Relaxed point defects in BaZnS2 (Pnma)

Each is one defect in a periodic cell, named by the atoms that it adds and removes. Nearby atoms may have rearranged, and its site needn't be the most stable one. Unless it was free, the lattice is the bulk crystal's, which may come from another functional.

S in place of one Ba atom (Ba15S33Zn16, charge -2), loosely relaxed in r2SCAN:
64
Lattice="7.0812 -8.0808 0 7.0812 8.0808 0 0 0 13.9035" pbc="T T T"
S 8.965 -5.045 0.659
S 1.793 -0.965 0.713
S 8.909 -1.02 0.72
S 8.903 3.051 0.721
Ba 12.2 -1.028 1.731
Ba 5.068 -5.037 1.774
Ba 5.126 -0.96 1.762
Ba 5.159 3.02 1.762
Zn 8.811 1 1.946
Zn 8.83 5.103 1.942
Zn 8.803 -3.129 2.007
Zn 1.727 1.126 2.01
S 6.861 -7.073 3.221
S 6.889 -3.008 3.252
S 6.978 5.042 3.35
S 6.986 1.01 3.369
S 10.585 -3.034 3.476
S 3.486 1.008 3.508
S 3.418 -2.95 3.585
S 10.512 0.965 3.562
Zn 5.338 -3.056 4.994
Zn 5.224 1.03 5.024
Zn 12.42 1.103 4.99
Zn 5.242 5.026 4.997
Ba 8.687 -1.175 5.103
Ba 1.499 -0.822 5.064
Ba 8.743 3.016 5.153
S 5.027 -5.012 6.24
S 5.514 -1.025 6.2
S 12.448 -0.983 6.193
S 5.536 3.032 6.221
S 8.161 -6.292 7.186
S 2.628 0.46 7.595
S 8.699 4.951 7.625
S 8.807 -2.79 7.715
S 8.844 1.03 7.674
Ba 5.526 -2.993 8.689
Ba 5.553 0.995 8.696
Ba 12.381 1.058 8.668
Ba 5.428 5.071 8.657
Zn 8.789 -4.763 8.819
Zn 1.89 -1.273 8.916
Zn 8.899 -0.901 8.941
Zn 8.876 3.016 8.863
S 3.584 2.988 10.205
S 3.684 -1.094 10.403
S 10.73 -0.998 10.389
S 10.68 3.105 10.354
S 7.184 7.159 10.391
S 7.162 -5.031 10.546
S 7.165 3.057 10.522
S 7.201 -0.979 10.596
Zn 12.478 -0.974 11.94
Zn 5.28 3.03 11.886
Zn 5.327 -5.003 11.96
Zn 5.357 -1.025 12.015
Ba 9.03 -3.015 12.146
Ba 1.936 1.018 12.097
Ba 9.027 1.032 12.176
Ba 8.947 5.071 12.182
S 5.191 1.041 13.139
S 5.293 5.054 13.104
S 5.228 -3.029 13.225
S 12.352 1.035 13.15

S in place of one Ba atom (Ba15S33Zn16, charge -4), relaxed in r2SCAN:
64
Lattice="7.0812 -8.0808 0 7.0812 8.0808 0 0 0 13.9035" pbc="T T T"
S 9.036 -5.092 0.626
S 1.672 -0.937 0.642
S 8.699 -1.131 0.722
S 8.729 3.049 0.723
Ba 4.797 -5.046 1.772
Ba 5.228 -1.041 1.757
Ba 12.137 -0.997 1.837
Ba 5.16 2.985 1.785
Zn 8.611 5.174 1.882
Zn 8.712 -3.225 2.008
Zn 8.732 0.906 1.979
Zn 1.645 1.119 2.006
S 6.795 -6.916 3.216
S 10.518 -3.124 3.449
S 3.272 -2.796 3.421
S 6.914 0.937 3.421
S 6.891 5.116 3.42
S 6.856 -3.232 3.474
S 3.442 0.902 3.489
S 10.411 0.956 3.477
Zn 6.528 -5.192 4.809
Zn 4.851 -2.705 5.073
Zn 5.129 1.035 5.063
Ba 8.633 3.065 5.085
Zn 5.125 4.909 5.086
Ba 8.851 -1.201 5.206
Ba 1.233 -0.544 5.358
S 4.483 -4.707 6.056
S 5.652 -0.949 6.24
S 12.262 -1.216 6.25
S 5.525 2.951 6.279
S 7.435 -5.861 6.724
S 8.881 0.985 7.708
S 8.624 5.019 7.669
S 9.054 -2.985 7.791
S 2.754 0.631 7.869
Zn 8.944 -5.321 8.414
Ba 12.209 1.021 8.363
Ba 5.827 -3.209 8.534
Ba 5.433 5.02 8.717
Ba 5.604 0.92 8.82
Zn 9.035 -1.025 8.941
Zn 8.941 3.056 8.861
Zn 2.02 -1.199 8.955
S 10.764 3.052 10.331
S 3.709 3.001 10.377
S 7.22 7.122 10.41
S 7.29 -5.209 10.453
S 3.814 -1.319 10.471
S 10.798 -0.993 10.461
S 7.289 -1.067 10.56
S 7.265 2.987 10.564
Zn 5.485 -5.118 11.885
Zn 5.484 -1.143 12.038
Zn 12.579 -0.981 11.984
Ba 2.093 0.932 12.011
Zn 5.374 3.022 11.957
Ba 9.057 -3.115 12.082
Ba 9.057 0.975 12.193
Ba 8.951 5.034 12.158
S 5.399 -3.151 13.233
S 5.345 0.95 13.177
S 12.284 1.01 13.203
S 5.377 5.052 13.195

S in place of one Ba atom (Ba15S33Zn16, charge -1, atomic moments summing to 0.7 μB), relaxed in r2SCAN:
64
Lattice="7.0812 -8.0808 0 7.0812 8.0808 0 0 0 13.9035" pbc="T T T"
S 8.925 -5.045 0.672
S 1.782 -0.969 0.726
S 8.9 -1.022 0.716
S 8.903 3.04 0.715
Ba 12.242 -1.022 1.735
Ba 5.1 -5.032 1.767
Ba 5.116 -0.978 1.754
Ba 5.144 3.039 1.768
Zn 8.804 0.993 1.938
Zn 8.804 5.078 1.936
Zn 8.801 -3.119 2.008
Zn 1.719 1.119 2.011
S 6.889 -7.056 3.289
S 6.888 -2.996 3.275
S 6.977 1.004 3.365
S 6.973 5.03 3.363
S 10.585 -3.01 3.468
S 3.473 1.002 3.512
S 10.521 0.965 3.534
S 3.418 -2.978 3.559
Zn 5.309 -3.067 4.991
Zn 5.226 1.054 5.004
Zn 12.386 1.071 4.999
Zn 5.225 5.009 5.001
Ba 8.685 -1.163 5.078
Ba 1.511 -0.892 5.052
Ba 8.738 3.005 5.124
S 5.054 -5.027 6.242
S 5.413 -1.004 6.199
S 12.455 -0.996 6.201
S 5.523 3.027 6.233
S 8.225 -6.325 7.318
S 8.688 4.944 7.585
S 8.79 -2.781 7.68
S 2.652 0.468 7.671
S 8.871 1.03 7.661
Ba 5.432 5.068 8.65
Ba 5.536 -3.003 8.672
Ba 5.649 1.028 8.709
Ba 12.312 1.039 8.67
Zn 8.887 3.02 8.846
Zn 8.853 -4.665 8.889
Zn 8.901 -0.902 8.926
Zn 1.863 -1.38 8.96
S 3.608 2.986 10.224
S 3.681 -1.044 10.34
S 10.712 -1.02 10.398
S 10.671 3.131 10.352
S 7.178 7.17 10.371
S 7.164 -5.049 10.49
S 7.189 3.083 10.519
S 7.206 -0.995 10.589
Zn 5.33 -5.003 11.94
Zn 12.479 -0.976 11.935
Zn 5.318 3.059 11.892
Zn 5.37 -0.997 12
Ba 1.913 1.018 12.115
Ba 9.015 -3.016 12.178
Ba 9.019 1.033 12.17
Ba 8.933 5.088 12.203
S 12.377 1.045 13.128
S 5.181 1.052 13.125
S 5.306 5.067 13.109
S 5.209 -3.013 13.172

S in place of one Ba atom (Ba15S33Zn16, charge -3, atomic moments summing to 0.7 μB), relaxed in r2SCAN:
64
Lattice="7.0812 -8.0808 0 7.0812 8.0808 0 0 0 13.9035" pbc="T T T"
S 9.034 -5.072 0.616
S 8.71 -1.113 0.732
S 1.774 -0.966 0.652
S 8.765 3.046 0.719
Ba 4.85 -5.056 1.755
Ba 5.224 -1.054 1.768
Ba 12.147 -1.032 1.831
Ba 5.188 2.985 1.802
Zn 8.657 5.146 1.896
Zn 8.751 -3.191 1.986
Zn 8.774 0.932 2.001
Zn 1.718 1.106 1.959
S 6.861 -6.979 3.168
S 6.953 0.913 3.441
S 6.926 5.075 3.416
S 6.913 -3.265 3.5
S 10.532 -3.13 3.456
S 3.311 -2.841 3.491
S 3.462 0.898 3.497
S 10.467 0.956 3.484
Zn 6.717 -5.289 4.737
Zn 5.168 1.029 5.048
Zn 4.992 -2.755 5.057
Ba 8.727 3.027 5.111
Zn 5.138 4.908 5.084
Ba 8.873 -1.199 5.211
Ba 1.274 -0.698 5.248
S 4.761 -4.788 6.087
S 12.274 -1.22 6.248
S 5.585 -0.942 6.269
S 5.547 2.952 6.273
S 7.534 -6.019 6.74
S 8.725 5.006 7.641
S 8.892 0.992 7.706
S 8.941 -2.967 7.786
S 2.569 0.739 7.824
Ba 12.217 0.983 8.42
Zn 8.864 -5.172 8.624
Ba 5.67 -3.1 8.648
Ba 5.421 5.028 8.702
Ba 5.549 0.97 8.778
Zn 1.934 -1.174 8.913
Zn 8.974 -1.009 8.948
Zn 8.9 3.038 8.87
S 10.725 3.062 10.338
S 7.219 -5.182 10.433
S 3.74 -1.196 10.414
S 3.652 3.012 10.377
S 7.179 7.13 10.383
S 10.749 -1.004 10.454
S 7.22 2.999 10.544
S 7.227 -1.016 10.559
Zn 5.408 -5.118 11.897
Zn 5.411 -1.08 12.022
Zn 12.533 -1.002 11.965
Zn 5.35 3.028 11.956
Ba 8.992 -3.084 12.093
Ba 1.999 0.957 12.054
Ba 8.933 5.048 12.146
Ba 9.018 0.986 12.199
S 5.338 -3.117 13.187
S 5.297 0.973 13.181
S 12.3 0.999 13.191
S 5.37 5.05 13.182

S in place of one Zn atom (Ba16S33Zn15, charge +2), relaxed in r2SCAN:
64
Lattice="7.0812 -8.0808 0 7.0812 8.0808 0 0 0 13.9035" pbc="T T T"
S 8.98 -5.065 0.724
S 1.916 -0.985 0.742
S 8.695 -1 0.739
S 8.741 3.027 0.738
Ba 5.22 3.105 1.635
Ba 5.242 -1 1.72
Ba 12.276 -1.05 1.748
Zn 1.375 1.019 1.666
Zn 9.135 1.01 1.681
Ba 5.17 -5.033 1.769
Zn 8.796 -3.038 1.949
Zn 8.84 5.074 1.955
S 7.049 -7.108 3.424
S 6.972 -3.028 3.37
S 7.044 5.018 3.418
S 10.503 -3.069 3.54
S 3.499 -2.953 3.5
S 10.449 0.932 3.528
S 6.834 1.185 3.726
S 3.626 1.188 3.778
Zn 5.266 5.263 4.869
Zn 5.273 -3.131 5.045
Zn 12.314 0.945 5.005
S 5.248 1.344 5.027
Ba 8.545 -4.992 5.265
Ba 8.627 -1.083 5.287
Ba 1.693 -1.039 5.266
Ba 8.968 3.093 5.26
S 5.31 3.183 6.07
S 5.269 -5.167 6.187
S 12.443 -0.999 6.234
S 5.439 -1.315 6.339
S 8.885 -3.056 7.718
S 1.744 1.014 7.677
S 8.75 1.012 7.675
S 8.699 5.042 7.7
Ba 5.457 0.908 8.641
Ba 5.492 -3.123 8.777
Ba 12.556 0.985 8.753
Ba 5.451 5.087 8.781
Zn 8.894 -5.068 8.923
Zn 1.811 -1.013 8.894
Zn 8.896 -1.009 8.895
Zn 8.895 3.024 8.904
S 3.658 -1.062 10.308
S 3.679 2.999 10.298
S 10.716 -1.001 10.35
S 10.705 2.976 10.37
S 7.169 -1.052 10.497
S 7.147 3.015 10.476
S 7.185 7.071 10.541
S 7.201 -5.116 10.575
Zn 5.354 3.021 11.949
Zn 5.346 -5.072 11.995
Zn 5.354 -1.021 11.954
Zn 12.427 -0.975 11.97
Ba 9.016 -3.051 12.097
Ba 2.033 0.984 12.065
Ba 8.915 0.993 12.07
Ba 8.998 5.033 12.099
S 5.222 -3.034 13.193
S 5.279 1.007 13.169
S 12.274 1.002 13.243
S 5.231 5.064 13.152

S in place of one Zn atom (Ba16S33Zn15, charge +1, atomic moments summing to 0.6 μB), loosely relaxed in r2SCAN:
64
Lattice="7.0812 -8.0808 0 7.0812 8.0808 0 0 0 13.9035" pbc="T T T"
S 8.919 -5.03 0.709
S 1.879 -0.994 0.741
S 8.844 3.05 0.719
S 8.757 -0.994 0.759
Ba 5.151 3.057 1.688
Ba 5.158 -5.073 1.764
Ba 5.205 -1.023 1.752
Ba 12.249 -1.044 1.752
Zn 1.594 1.045 1.821
Zn 8.936 1.048 1.817
Zn 8.796 -3.032 1.96
Zn 8.82 5.071 1.953
S 6.995 -7.132 3.395
S 6.959 -3.062 3.379
S 7.006 4.993 3.402
S 3.476 -3.014 3.523
S 10.466 0.916 3.542
S 6.971 1.092 3.525
S 10.497 -3.088 3.593
S 3.42 1.033 3.57
S 5.264 1.562 4.774
Zn 5.268 5.253 4.937
Zn 12.32 0.971 5.01
Zn 5.25 -3.087 5.071
Ba 8.559 -5.051 5.225
Ba 1.681 -1.053 5.244
Ba 8.907 3.049 5.241
Ba 8.585 -1.079 5.274
S 5.286 -5.14 6.207
S 5.467 3.216 6.165
S 5.415 -1.249 6.337
S 12.467 -0.975 6.256
S 8.875 -3.062 7.704
S 1.74 1.007 7.678
S 8.774 1.007 7.682
S 8.727 5.038 7.701
Ba 5.46 0.936 8.601
Ba 5.487 -3.097 8.766
Ba 12.555 0.996 8.752
Ba 5.464 5.079 8.793
Zn 8.902 -5.067 8.912
Zn 1.817 -1.015 8.895
Zn 8.898 -1.016 8.894
Zn 8.896 3.022 8.903
S 3.657 -1.033 10.317
S 3.673 2.998 10.311
S 10.716 -1.001 10.352
S 10.711 2.987 10.367
S 7.176 -1.026 10.503
S 7.164 3.008 10.497
S 7.193 7.075 10.545
S 7.207 -5.102 10.564
Zn 5.355 -5.07 11.985
Zn 5.357 -1.014 11.957
Zn 12.435 -0.993 11.971
Zn 5.358 3.015 11.956
Ba 9.009 -3.043 12.114
Ba 2.002 0.996 12.116
Ba 8.954 1.003 12.117
Ba 9.017 5.037 12.111
S 5.245 -3.036 13.183
S 5.274 1.003 13.185
S 12.292 0.996 13.213
S 5.233 5.052 13.163

Ba in place of one S atom (Ba17S31Zn16, charge +2), relaxed in r2SCAN:
64
Lattice="7.0812 -8.0808 0 7.0812 8.0808 0 0 0 13.9035" pbc="T T T"
S 8.48 -5.08 0.53
S 1.403 -0.981 0.529
S 9.098 -1.085 0.826
S 9.099 3.108 0.825
Zn 7.286 -7.074 0.93
Ba 6.119 -1.186 1.487
Ba 6.12 3.214 1.49
Ba 5.015 -4.89 1.998
Zn 8.936 -3.262 2.003
Ba 12.091 -1.168 2.002
Zn 8.936 5.283 2.003
Zn 8.82 1.015 2.079
Ba 3.166 1.011 2.197
S 7.16 -7.07 3.338
S 10.778 -3.806 3.283
S 3.701 -2.258 3.278
S 6.909 1.013 3.411
S 7.206 -3.116 3.566
S 10.498 1.013 3.648
S 7.209 5.142 3.57
Zn 12.447 1.009 4.938
Zn 5.301 -2.88 5.007
Zn 5.3 4.9 5.008
Zn 4.47 1.017 5.164
Ba 8.74 -5.056 5.436
Ba 1.686 -1.006 5.436
Ba 8.651 -0.979 5.351
Ba 8.644 2.997 5.353
S 5.254 -5.01 6.083
S 12.328 -1.052 6.082
S 5.455 -1.028 6.332
S 5.462 3.047 6.332
S 8.825 -2.999 7.802
S 1.583 1.008 7.81
S 8.849 1.01 7.8
S 8.816 5.016 7.801
Ba 5.484 -3.06 8.719
Ba 5.607 1.012 8.725
Ba 12.483 1.011 8.652
Ba 5.479 5.077 8.718
Zn 8.882 -5.034 8.965
Zn 1.789 -1.035 8.965
Zn 8.897 -0.994 9.034
Zn 8.897 3.013 9.034
S 3.697 -1.011 10.274
S 3.701 3.03 10.278
S 10.767 -0.944 10.425
S 10.769 2.966 10.423
S 7.152 -5.062 10.541
S 7.148 7.077 10.545
S 7.191 -0.992 10.668
S 7.194 3.009 10.671
Ba 1.99 1.01 11.917
Zn 5.406 -5.02 12.04
Zn 5.275 -1.024 11.97
Zn 12.484 -1.041 12.044
Zn 5.278 3.044 11.973
Ba 9.052 -3.042 12.093
Ba 9.056 5.058 12.095
Ba 9.071 1.011 12.212
S 5.124 -3.038 13.199
S 5.117 5.057 13.201
S 5.116 1.01 13.294
S 12.486 1.008 13.404

Ba in place of one S atom (Ba17S31Zn16, charge +4), relaxed in r2SCAN:
64
Lattice="7.0812 -8.0808 0 7.0812 8.0808 0 0 0 13.9035" pbc="T T T"
S 9.046 -5.113 0.675
S 1.959 -0.946 0.674
S 8.934 -1.083 0.888
S 8.934 3.105 0.891
Ba 5.521 -1.06 1.444
Ba 5.508 3.081 1.446
Ba 5.164 -5.025 1.624
Ba 12.252 -1.034 1.623
Zn 1.338 1.012 1.602
Zn 8.856 -3.209 2
Zn 8.716 1.01 2.016
Zn 8.854 5.23 1.999
S 6.93 -3.038 3.336
S 6.929 5.054 3.334
S 10.616 1.009 3.373
S 7.173 -7.065 3.491
S 6.911 1.01 3.566
S 10.491 -3.866 3.657
S 3.413 -2.197 3.654
Ba 3.918 1.007 4.733
Zn 5.227 -2.787 4.945
Zn 12.26 1.01 4.939
Zn 5.226 4.806 4.943
Ba 9.089 -1.21 4.998
Ba 9.091 3.23 4.998
Ba 8.034 -4.885 5.502
Ba 8.033 6.902 5.493
Zn 6.879 1.013 6.018
S 5.049 -4.983 6.091
S 12.135 -1.078 6.092
S 5.684 -0.969 6.396
S 5.677 2.987 6.394
S 8.757 1.013 7.446
S 2.042 1.011 7.528
S 9.076 -3.012 7.651
S 9.075 5.034 7.651
Ba 12.222 1.017 8.661
Ba 5.163 -3.039 8.762
Zn 8.815 -1.025 8.827
Zn 8.816 3.046 8.828
Ba 5.165 5.045 8.764
Zn 8.941 -5.025 8.856
Zn 1.854 -1.031 8.854
Ba 5.19 1.016 8.948
S 7.041 -5.07 10.188
S 7.038 7.094 10.19
S 7.075 -1.025 10.328
S 7.077 3.044 10.331
S 3.457 -1.03 10.537
S 10.534 -0.933 10.462
S 3.462 3.048 10.537
S 10.536 2.953 10.461
Zn 5.346 -5.119 11.832
Zn 12.423 -0.945 11.836
Zn 5.33 -1.049 11.882
Zn 5.334 3.066 11.883
Ba 1.615 1.017 12.016
Ba 8.748 -3.026 12.115
Ba 8.749 5.03 12.115
Ba 8.766 1.015 12.177
S 5.414 -3.091 13.053
S 5.515 1.008 13.054
S 12.587 1.01 13.147
S 5.417 5.107 13.054

Ba in place of one S atom (Ba17S31Zn16, charge -2), relaxed in r2SCAN:
64
Lattice="7.0812 -8.0808 0 7.0812 8.0808 0 0 0 13.9035" pbc="T T T"
S 9.009 3.036 0.636
S 9.023 -1.08 0.697
S 1.951 -0.934 0.692
S 9.019 -5.049 0.777
Ba 5.049 -5.048 1.713
Ba 12.095 -1.067 1.783
Ba 5.016 -0.957 1.785
Zn 8.812 0.993 1.826
Zn 8.827 5.083 1.828
Ba 5.101 3.036 1.876
Zn 8.902 -3.046 2.054
Zn 1.82 1.028 2.05
S 6.868 -7.128 3.221
S 6.87 -2.974 3.225
S 6.986 0.953 3.188
S 6.99 5.116 3.181
S 3.376 -3.031 3.556
S 10.453 1.006 3.551
S 10.49 -3.143 3.804
S 3.409 1.121 3.799
Ba 8.152 -5.053 4.98
Zn 5.196 -3.075 4.981
Zn 12.271 1.052 4.976
Ba 8.533 3.033 5.113
Ba 1.581 -1.002 5.176
Ba 8.657 -1.022 5.176
Zn 5.746 0.977 5.288
Zn 5.753 5.087 5.283
S 5.245 -5.053 6.186
S 5.465 -1.234 6.245
S 12.553 -0.784 6.242
Ba 4.103 3.039 6.742
S 8.686 -3.126 7.629
S 1.618 1.108 7.63
S 9.007 0.854 7.682
S 9 5.204 7.684
Zn 7.747 3.018 8.159
Ba 5.347 -3.088 8.735
Ba 12.429 1.059 8.734
Zn 8.99 -1.125 8.848
Zn 1.911 -0.896 8.847
Ba 5.839 0.744 8.77
Ba 5.855 5.309 8.76
Zn 8.788 -5.049 8.995
S 3.821 3.034 10.031
S 10.804 -1.086 10.345
S 3.722 -0.941 10.351
S 10.732 3.027 10.413
S 7.305 -1.186 10.593
S 7.325 3.025 10.614
S 7.305 7.244 10.592
S 7.243 -5.052 10.652
Zn 5.45 3.029 11.876
Zn 5.281 -5.053 11.968
Zn 5.438 -1.017 12.009
Zn 12.518 -1.007 12.002
Ba 9.102 0.982 12.081
Ba 9.102 5.069 12.079
Ba 9.191 -3.08 12.175
Ba 2.109 1.055 12.174
S 5.276 -3.006 13.225
S 5.287 1.039 13.164
S 12.359 0.98 13.224
S 5.283 5.018 13.159

Ba in place of one S atom (Ba17S31Zn16, charge -4), relaxed in r2SCAN:
64
Lattice="7.0812 -8.0808 0 7.0812 8.0808 0 0 0 13.9035" pbc="T T T"
S 8.996 3.03 0.603
S 8.988 -5.054 0.746
S 8.99 -1.07 0.691
S 1.914 -0.952 0.696
Ba 5.005 -5.043 1.699
Ba 12.062 -1.077 1.822
Ba 4.99 -0.965 1.817
Zn 8.792 1.011 1.824
Zn 8.798 5.048 1.821
Ba 5.082 3.03 1.877
Zn 8.89 -3.045 2.022
Zn 1.801 1.029 2.024
S 6.835 -7.092 3.172
S 6.847 -3.005 3.183
S 6.977 0.974 3.2
S 6.982 5.081 3.191
S 10.427 1.028 3.548
S 3.346 -3.045 3.567
S 10.478 -3.139 3.756
S 3.383 1.118 3.761
Ba 8.155 -5.036 4.983
Zn 5.175 -3.048 4.99
Zn 12.262 1.041 4.97
Ba 8.605 -1.054 5.117
Ba 1.529 -0.973 5.117
Zn 5.709 1.107 5.294
Ba 8.566 3.023 5.293
Zn 5.719 4.962 5.292
S 5.185 -5.049 6.175
S 5.537 -1.179 6.189
S 12.616 -0.825 6.172
Ba 4.028 3.042 6.992
S 8.539 -3.23 7.61
S 9.219 0.566 7.597
S 1.482 1.179 7.609
S 9.231 5.471 7.594
Zn 8.45 3.034 8.474
Ba 5.337 -3.012 8.698
Ba 6.062 0.897 8.684
Ba 12.414 0.987 8.688
Ba 6.04 5.182 8.673
Zn 9.079 -1.319 8.815
Zn 1.993 -0.728 8.827
Zn 8.685 -5.072 9.053
S 3.723 3.024 10.178
S 10.87 -1.181 10.324
S 3.793 -0.835 10.317
S 10.66 3.03 10.305
S 7.331 -1.151 10.58
S 7.328 7.211 10.584
S 7.15 -5.048 10.694
S 7.227 3.039 10.717
Zn 5.186 -5.053 11.951
Zn 5.449 -0.988 11.977
Zn 12.526 -1.032 11.981
Zn 5.363 3.029 11.977
Ba 9.104 5.098 12.049
Ba 9.099 0.968 12.052
Ba 9.167 -3.069 12.165
Ba 2.081 1.048 12.168
S 5.189 -2.997 13.196
S 5.241 1.013 13.245
S 12.271 0.984 13.204
S 5.236 5.047 13.242

Ba in place of one S atom (Ba17S31Zn16, charge +3, atomic moments summing to 0.4 μB), relaxed in r2SCAN:
64
Lattice="7.0812 -8.0808 0 7.0812 8.0808 0 0 0 13.9035" pbc="T T T"
S 8.471 -5.081 0.543
S 1.391 -0.979 0.543
S 9.098 -1.077 0.844
S 9.097 3.099 0.843
Zn 7.273 -7.072 0.93
Ba 6.122 -1.185 1.467
Ba 6.12 3.211 1.472
Ba 5.031 -4.876 1.987
Zn 8.931 -3.266 2.01
Ba 12.109 -1.183 1.989
Zn 8.885 1.012 2.047
Zn 8.931 5.287 2.01
Ba 3.164 1.012 2.193
S 10.771 -3.838 3.284
S 3.695 -2.221 3.276
S 7.189 -7.071 3.362
S 6.903 1.01 3.449
S 7.212 -3.09 3.592
S 10.525 1.013 3.633
S 7.216 5.115 3.597
Zn 12.474 1.005 4.941
Zn 5.286 -2.884 4.978
Zn 5.289 4.905 4.983
Zn 5.086 1.011 5.133
Ba 8.749 -0.988 5.352
Ba 8.737 3.003 5.357
Ba 8.734 -5.043 5.457
Ba 1.682 -1.018 5.458
S 5.225 -4.997 6.075
S 12.3 -1.067 6.078
S 5.364 -0.999 6.307
S 5.376 3.017 6.307
S 8.783 -2.992 7.795
S 1.584 1.01 7.799
S 8.803 1.008 7.788
S 8.778 5.012 7.795
Ba 5.461 -3.054 8.73
Ba 12.467 1.011 8.66
Ba 5.459 5.072 8.731
Ba 5.567 1.011 8.772
Zn 8.853 -5.02 8.967
Zn 1.77 -1.042 8.967
Zn 8.884 -0.986 9.035
Zn 8.88 3.003 9.033
S 3.673 -1.018 10.281
S 3.674 3.039 10.281
S 10.753 -0.952 10.418
S 10.752 2.973 10.415
S 7.127 -5.058 10.534
S 7.126 7.075 10.534
S 7.174 -0.991 10.667
S 7.175 3.008 10.67
Ba 1.961 1.01 11.912
Zn 5.391 -5.021 12.041
Zn 5.262 -1.027 11.97
Zn 12.473 -1.04 12.044
Zn 5.262 3.047 11.971
Ba 9.033 -3.042 12.095
Ba 9.033 5.059 12.095
Ba 9.063 1.01 12.199
S 5.107 -3.04 13.2
S 5.103 5.059 13.202
S 5.086 1.01 13.3
S 12.475 1.008 13.41

Ba in place of one S atom (Ba17S31Zn16, charge -1, atomic moments summing to 0.4 μB), relaxed in r2SCAN:
64
Lattice="7.0812 -8.0808 0 7.0812 8.0808 0 0 0 13.9035" pbc="T T T"
S 8.957 3.031 0.643
S 8.976 -5.049 0.736
S 8.986 -1.083 0.694
S 1.906 -0.934 0.695
Ba 4.985 -5.05 1.711
Ba 12.049 -1.08 1.776
Ba 4.966 -0.94 1.78
Zn 8.767 0.979 1.843
Ba 5.082 3.033 1.843
Zn 8.769 5.083 1.839
Zn 8.85 -3.07 2.029
Zn 1.769 1.052 2.028
S 6.808 -7.15 3.197
S 6.81 -2.949 3.201
S 6.943 0.961 3.201
S 6.945 5.107 3.195
S 3.329 -3.031 3.559
S 10.41 1.004 3.558
S 10.435 -3.155 3.775
S 3.355 1.138 3.773
Ba 8.012 -5.052 4.929
Zn 5.136 -3.059 4.986
Zn 12.22 1.035 4.982
Ba 8.634 -1.036 5.149
Ba 1.57 -0.985 5.155
Ba 8.542 3.028 5.181
Zn 5.813 0.997 5.337
Zn 5.839 5.071 5.338
S 5.162 -5.053 6.196
S 5.442 -1.217 6.248
S 12.536 -0.802 6.249
Ba 3.881 3.046 6.431
S 8.687 -3.086 7.648
S 8.974 0.959 7.698
S 1.625 1.066 7.65
S 8.975 5.092 7.703
Ba 5.471 -3.04 8.726
Ba 5.832 0.896 8.718
Ba 12.559 1.015 8.725
Ba 5.839 5.164 8.717
Zn 8.991 -1.085 8.886
Zn 1.915 -0.941 8.885
Zn 8.961 3.019 8.867
Zn 8.805 -5.05 8.978
S 3.786 3.036 10.081
S 10.834 -1.073 10.292
S 3.754 -0.943 10.294
S 10.771 3.028 10.356
S 7.235 -5.051 10.636
S 7.315 -1.11 10.579
S 7.314 3.027 10.567
S 7.317 7.168 10.579
Zn 5.39 3.023 11.875
Zn 5.357 -5.053 12.018
Zn 5.437 -1.007 11.959
Zn 12.518 -1.017 11.958
Ba 9.192 -3.062 12.145
Ba 2.108 1.037 12.145
Ba 9.102 0.965 12.133
Ba 9.105 5.09 12.129
S 5.303 1.035 13.136
S 5.301 5.019 13.132
S 5.227 -3.008 13.181
S 12.311 0.984 13.181

Zn in place of one S atom (Ba16S31Zn17, charge +2), loosely relaxed in r2SCAN:
64
Lattice="7.0812 -8.0808 0 7.0812 8.0808 0 0 0 13.9035" pbc="T T T"
S 8.998 -5.068 0.752
S 8.879 -0.998 0.759
S 2.005 -0.937 0.792
S 8.958 3.107 0.785
Ba 5.773 -1.089 1.44
Ba 5.137 -5.039 1.738
Ba 5.203 3.01 1.689
Ba 12.234 -1.027 1.776
Zn 1.602 1.052 1.873
Zn 8.811 1.078 1.935
Zn 8.82 -3.053 1.953
Zn 8.815 5.131 1.986
S 7.021 -3.145 3.441
S 6.971 1.026 3.419
S 6.991 4.982 3.42
S 7.053 -7.074 3.47
S 10.532 -3.106 3.518
Zn 3.47 -0.037 3.465
S 10.533 1.036 3.514
S 3.482 -2.476 3.559
Zn 5.279 -2.958 5.016
Zn 5.309 0.99 5.039
Zn 12.296 1.059 5.02
Zn 5.218 5.016 4.997
Ba 8.731 -1.02 5.2
Ba 8.828 3.056 5.221
Ba 8.785 -5.075 5.265
Ba 1.166 -1.081 5.484
S 5.222 -5.004 6.188
S 5.414 -0.98 6.244
S 12.233 -1.008 6.21
S 5.167 2.997 6.183
S 8.796 -3.041 7.681
S 1.654 1.001 7.706
S 8.794 1.011 7.659
S 8.727 5.012 7.734
Ba 5.495 -3.026 8.729
Ba 5.502 1.017 8.736
Ba 12.509 1.022 8.734
Ba 5.423 5.051 8.751
Zn 8.891 -5.053 8.907
Zn 1.785 -1.028 8.932
Zn 8.896 -1.007 8.89
Zn 8.875 2.986 8.919
S 3.645 -1.01 10.301
S 3.641 3.027 10.338
S 10.715 3.044 10.344
S 10.713 -0.991 10.354
S 7.185 -5.059 10.521
S 7.206 -1.003 10.52
S 7.185 3.054 10.542
S 7.163 7.078 10.536
Zn 5.36 -5.126 11.945
Zn 5.346 -1.02 11.89
Zn 12.429 -1.01 11.981
Zn 5.356 3.041 11.956
Ba 9.014 -3.034 12.125
Ba 1.951 1.008 12.1
Ba 9.007 1.036 12.148
Ba 9.024 5.067 12.134
S 5.293 -3.075 13.1
S 5.304 1.005 13.129
S 12.34 0.997 13.222
S 5.254 5.049 13.192
